Relaxed structures: F-43m BeTe(100) on P-43m Cu3VSe4(100)

4 cells of BeTe(100) on 2 of Cu3VSe4(100), with [01-1] along [011]; the film is strained by −1.7% and −1.7% in the plane and +1.5% along its normal. The learned potential PET-MAD placed the film on the substrate, for up to three pairs of terminations. DFT then relaxed up to 6 Å on each side of the interface, with the rest of the substrate held and the rest of the film rigid, and the same atoms of each slab alone.

The interface (28 Be, 24 Cu, 32 Se, 28 Te and 8 V atoms), relaxed in r2SCAN+rVV10:
120
Lattice="5.5464 5.5464 0 -5.5464 5.5464 0 0 0 53.76" pbc="T T F"
Cu 2.764 2.769 6.627
Se -1.466 4.08 7.719
Se 1.457 7.002 7.717
Se 1.376 1.379 7.774
Se -1.387 9.703 7.774
Cu -0.022 2.81 9.11
Cu -2.738 5.523 9.107
Cu 2.727 5.563 9.109
Cu 0.015 8.27 9.108
V 2.77 8.315 9.082
V 2.768 2.768 9.169
Se 1.412 4.126 10.485
Se -1.422 6.956 10.485
Se 4.125 6.958 10.464
Se 1.412 9.669 10.463
Cu -2.773 2.773 11.891
Cu 2.773 2.773 11.891
Se 1.415 1.415 13.306
Se -1.415 4.131 13.306
Se 4.131 4.131 13.306
Se 1.415 6.962 13.306
V -2.773 2.773 14.664
Cu 0 2.773 14.664
V 2.773 2.773 14.664
Cu -2.773 5.546 14.664
Cu 2.773 5.546 14.664
Cu 0 8.32 14.664
Se -1.415 1.415 16.022
Se -4.131 4.131 16.022
Se 1.415 4.131 16.022
Se -1.415 6.962 16.022
Cu -2.773 2.773 17.438
Cu 2.773 2.773 17.438
Se 1.415 1.415 18.853
Se -1.415 4.131 18.853
Se 4.131 4.131 18.853
Se 1.415 6.962 18.853
V -2.773 2.773 20.211
Cu 0 2.773 20.211
V 2.773 2.773 20.211
Cu -2.773 5.546 20.211
Cu 2.773 5.546 20.211
Cu 0 8.32 20.211
Se -1.415 1.415 21.569
Se -4.131 4.131 21.569
Se 1.415 4.131 21.569
Se -1.415 6.962 21.569
Cu 2.797 2.799 22.977
Cu 2.757 8.301 22.977
Se 1.387 1.446 24.367
Se -1.373 4.107 24.363
Se 4.15 4.162 24.42
Se 1.405 6.943 24.423
Cu -2.76 5.554 25.623
V -2.752 2.769 25.71
V 2.764 2.789 25.711
Cu 0.006 2.778 25.816
Cu 2.778 5.552 25.829
Cu 0.006 8.331 25.803
Se -3.995 4.141 27.141
Se -1.534 6.971 27.143
Se -1.465 1.484 27.186
Se 1.476 4.073 27.186
Cu 0.016 8.327 28.401
Be -2.698 2.782 28.651
Be 2.709 2.775 28.65
Te -1.281 4.269 29.78
Te -4.253 6.833 29.779
Te 4.157 4.268 29.852
Te 1.405 6.83 29.853
Be 0.008 2.779 31.193
Be -2.766 5.552 31.211
Be 0.008 8.323 31.268
Be 2.784 5.551 31.41
Te -1.355 1.419 32.711
Te 1.373 4.138 32.71
Te -4.146 4.171 32.681
Te -1.385 6.931 32.681
Be -2.775 2.788 34.126
Be -5.528 5.544 34.125
Be -0.002 5.558 34.124
Be -2.755 8.314 34.126
Te -1.378 4.165 35.557
Te -4.152 6.938 35.557
Te 1.395 6.938 35.557
Te -1.378 9.711 35.557
Be 0.008 2.778 36.99
Be -2.765 5.551 36.99
Be 2.781 5.551 36.99
Be 0.008 8.324 36.99
Te -1.378 1.391 38.422
Te -4.152 4.165 38.422
Te 1.395 4.165 38.422
Te -1.378 6.938 38.422
Be -2.765 2.778 39.855
Be -5.538 5.551 39.855
Be 0.008 5.551 39.855
Be -2.765 8.324 39.855
Te -1.378 4.165 41.288
Te -4.152 6.938 41.288
Te 1.395 6.938 41.288
Te -1.378 9.711 41.288
Be 0.008 2.778 42.721
Be -2.765 5.551 42.721
Be 2.781 5.551 42.721
Be 0.008 8.324 42.721
Te -1.372 1.402 44.121
Te -1.372 6.948 44.121
Te 1.374 4.144 44.178
Te 1.374 9.69 44.178
Be -0.003 0.09 45.663
Be -2.679 2.773 45.665
Be -0.003 5.637 45.663
Be -2.679 8.319 45.665
Be 0.3 3.079 46.355
Be 0.3 8.625 46.355
Te -1.443 4.309 47.114
Te 4.103 4.309 47.114
Te -4.018 6.881 47.109
Te 1.528 6.881 47.109

The strained slab of F-43m BeTe(100) alone (28 Be and 28 Te atoms), relaxed in r2SCAN+rVV10:
56
Lattice="5.5464 5.5464 0 -5.5464 5.5464 0 0 0 30.72" pbc="T T F"
Te 1.279 1.28 6.665
Te -1.263 4.278 6.664
Te 4.279 4.283 6.664
Te 1.281 6.824 6.665
Be -3.056 3.07 7.256
Be -2.472 8.033 7.251
Be -2.766 5.551 8.126
Be 0.006 8.325 8.126
Be 0.007 2.779 8.154
Be 2.779 5.552 8.154
Te -1.376 1.388 9.625
Te -4.127 4.138 9.637
Te 1.391 4.168 9.626
Te -1.406 6.963 9.637
Be -0.011 0.022 11.058
Be -2.741 2.752 11.065
Be 2.756 2.802 11.065
Be 0.025 5.533 11.058
Te -1.379 4.163 12.488
Te -4.152 6.937 12.488
Te 1.394 6.937 12.488
Te -1.379 9.71 12.488
Be 0.008 2.777 13.921
Be -2.765 5.55 13.921
Be 2.781 5.55 13.921
Be 0.008 8.323 13.921
Te -1.379 1.39 15.354
Te -4.152 4.163 15.354
Te 1.394 4.163 15.354
Te -1.379 6.937 15.354
Be -2.765 2.777 16.786
Be -5.539 5.55 16.786
Be 0.008 5.55 16.786
Be -2.766 8.323 16.786
Te -1.379 4.163 18.219
Te -4.152 6.937 18.219
Te 1.394 6.937 18.219
Te -1.379 9.71 18.219
Be 0.008 2.777 19.652
Be -2.765 5.55 19.652
Be 2.781 5.55 19.652
Be 0.008 8.323 19.652
Te -1.372 1.401 21.053
Te 1.373 4.143 21.109
Te -1.372 6.947 21.053
Te 1.373 9.689 21.109
Be -0.004 0.089 22.594
Be -2.679 2.772 22.596
Be -0.004 5.636 22.594
Be -2.679 8.318 22.596
Be 0.3 3.078 23.286
Be 0.3 8.624 23.286
Te -1.444 4.308 24.045
Te 4.103 4.308 24.045
Te -4.019 6.88 24.041
Te 1.528 6.88 24.041

The interface (28 Be, 24 Cu, 32 Se, 28 Te and 8 V atoms), relaxed in r2SCAN+rVV10:
120
Lattice="5.5464 5.5464 0 -5.5464 5.5464 0 0 0 57.6" pbc="T T F"
Cu 2.764 2.769 6.918
Se -1.466 4.08 8.01
Se 1.457 7.002 8.008
Se 1.376 1.379 8.065
Se -1.387 9.703 8.065
Cu -0.022 2.81 9.401
Cu -2.738 5.523 9.398
Cu 2.727 5.563 9.4
Cu 0.015 8.27 9.399
V 2.77 8.315 9.373
V 2.768 2.768 9.46
Se 1.412 4.126 10.776
Se -1.422 6.956 10.775
Se 4.125 6.958 10.755
Se 1.412 9.669 10.754
Cu -2.773 2.773 12.182
Cu 2.773 2.773 12.182
Se 1.415 1.415 13.597
Se -1.415 4.131 13.597
Se 4.131 4.131 13.597
Se 1.415 6.962 13.597
V -2.773 2.773 14.955
Cu 0 2.773 14.955
V 2.773 2.773 14.955
Cu -2.773 5.546 14.955
Cu 2.773 5.546 14.955
Cu 0 8.32 14.955
Se -1.415 1.415 16.313
Se -4.131 4.131 16.313
Se 1.415 4.131 16.313
Se -1.415 6.962 16.313
Cu -2.773 2.773 17.729
Cu 2.773 2.773 17.729
Se 1.415 1.415 19.144
Se -1.415 4.131 19.144
Se 4.131 4.131 19.144
Se 1.415 6.962 19.144
V -2.773 2.773 20.502
Cu 0 2.773 20.502
V 2.773 2.773 20.502
Cu -2.773 5.546 20.502
Cu 2.773 5.546 20.502
Cu 0 8.32 20.502
Se -1.415 1.415 21.86
Se -4.131 4.131 21.86
Se 1.415 4.131 21.86
Se -1.415 6.962 21.86
Cu 2.777 2.776 23.28
Cu 2.755 8.301 23.266
Se -1.423 4.113 24.663
Se 1.403 6.942 24.687
Se -4.13 6.952 24.681
Se -1.406 9.677 24.701
Cu 0.016 2.799 26.032
Cu -2.736 5.552 26.032
V 2.767 8.302 26.011
Cu 2.734 5.519 26.057
V -2.773 8.309 26.059
Cu -0.016 8.273 26.061
Se -1.398 1.412 27.385
Se -4.119 4.138 27.388
Se 1.463 4.066 27.433
Se -1.469 6.998 27.433
Cu -2.394 3.137 28.596
Te -1.324 9.725 30.212
Te -1.082 4.426 30.283
Be -0.219 3.181 32.025
Be 3.255 5.216 31.979
Be -2.323 5.287 32.027
Be -0.287 8.758 31.979
Te -1.286 1.448 33.274
Te -4.054 4.216 33.275
Te 1.504 4.229 33.317
Te -1.273 7.007 33.318
Be -2.676 2.826 34.74
Be -5.414 5.634 34.731
Be 0.13 5.631 34.761
Be -2.678 8.371 34.763
Te -1.276 4.226 36.164
Te -4.051 6.998 36.183
Te 1.503 7.005 36.184
Te -1.269 9.78 36.162
Be 0.114 2.843 37.604
Be -2.659 5.616 37.604
Be 2.887 5.616 37.604
Be 0.114 8.389 37.604
Te -1.272 1.456 39.036
Te -4.046 4.23 39.036
Te 1.501 4.23 39.036
Te -1.272 7.003 39.036
Be -2.659 2.843 40.469
Be -5.432 5.616 40.469
Be 0.114 5.616 40.469
Be -2.659 8.389 40.469
Te -1.272 4.23 41.902
Te -4.046 7.003 41.902
Te 1.501 7.003 41.902
Te -1.272 9.776 41.902
Be 0.114 2.843 43.335
Be -2.659 5.616 43.335
Be 2.887 5.616 43.335
Be 0.114 8.389 43.335
Te -1.272 1.456 44.767
Te -4.046 4.23 44.767
Te 1.501 4.23 44.767
Te -1.272 7.003 44.767
Be 0.091 0.09 46.194
Be -2.64 2.822 46.194
Be 0.091 5.637 46.194
Be -2.64 8.369 46.194
Te -1.274 4.229 47.639
Te -4.049 7.002 47.638
Te 1.498 7.002 47.638
Te -1.274 9.775 47.639
Be 0.49 3.221 48.919
Be -3.042 5.237 48.917
Be 2.505 5.237 48.917
Be 0.49 8.767 48.919
Te -4.058 4.238 50.691
Te 1.489 4.238 50.691

The strained slab of F-43m BeTe(100) alone (28 Be and 28 Te atoms), relaxed in r2SCAN+rVV10:
56
Lattice="5.5464 5.5464 0 -5.5464 5.5464 0 0 0 33.6" pbc="T T F"
Te -1.274 4.222 6.561
Te -1.273 9.77 6.562
Be -0.257 3.207 8.322
Be -2.29 5.241 8.322
Be 3.257 5.241 8.322
Be -0.256 8.754 8.323
Te -1.273 1.451 9.626
Te -4.046 4.225 9.625
Te 1.5 4.224 9.625
Te -1.273 6.997 9.625
Be -2.679 2.819 11.077
Be -5.415 5.629 11.077
Be 0.131 5.629 11.077
Be -2.678 8.365 11.077
Te -1.274 4.224 12.489
Te -4.047 6.997 12.511
Te 1.499 6.997 12.511
Te -1.274 9.77 12.489
Be 0.112 2.837 13.928
Be -2.661 5.61 13.928
Be 2.885 5.61 13.928
Be 0.112 8.383 13.928
Te -1.275 1.45 15.361
Te -4.048 4.223 15.361
Te 1.498 4.223 15.361
Te -1.275 6.996 15.361
Be -2.661 2.837 16.793
Be -5.435 5.61 16.793
Be 0.112 5.61 16.793
Be -2.661 8.383 16.793
Te -1.275 4.223 18.226
Te -4.048 6.996 18.226
Te 1.498 6.996 18.226
Te -1.275 9.77 18.226
Be 0.112 2.837 19.659
Be -2.661 5.61 19.659
Be 2.885 5.61 19.659
Be 0.112 8.383 19.659
Te -1.275 1.45 21.091
Te -4.048 4.223 21.091
Te 1.498 4.223 21.091
Te -1.275 6.996 21.091
Be -2.642 2.816 22.518
Be -5.458 5.63 22.518
Be 0.089 5.63 22.518
Be -2.642 8.362 22.518
Te -1.276 4.223 23.963
Te -4.051 6.996 23.962
Te 1.495 6.996 23.962
Te -1.276 9.769 23.963
Be 0.488 3.214 25.243
Be -3.044 5.231 25.241
Be 2.502 5.231 25.241
Be 0.488 8.761 25.243
Te -4.06 4.232 27.015
Te 1.486 4.232 27.015
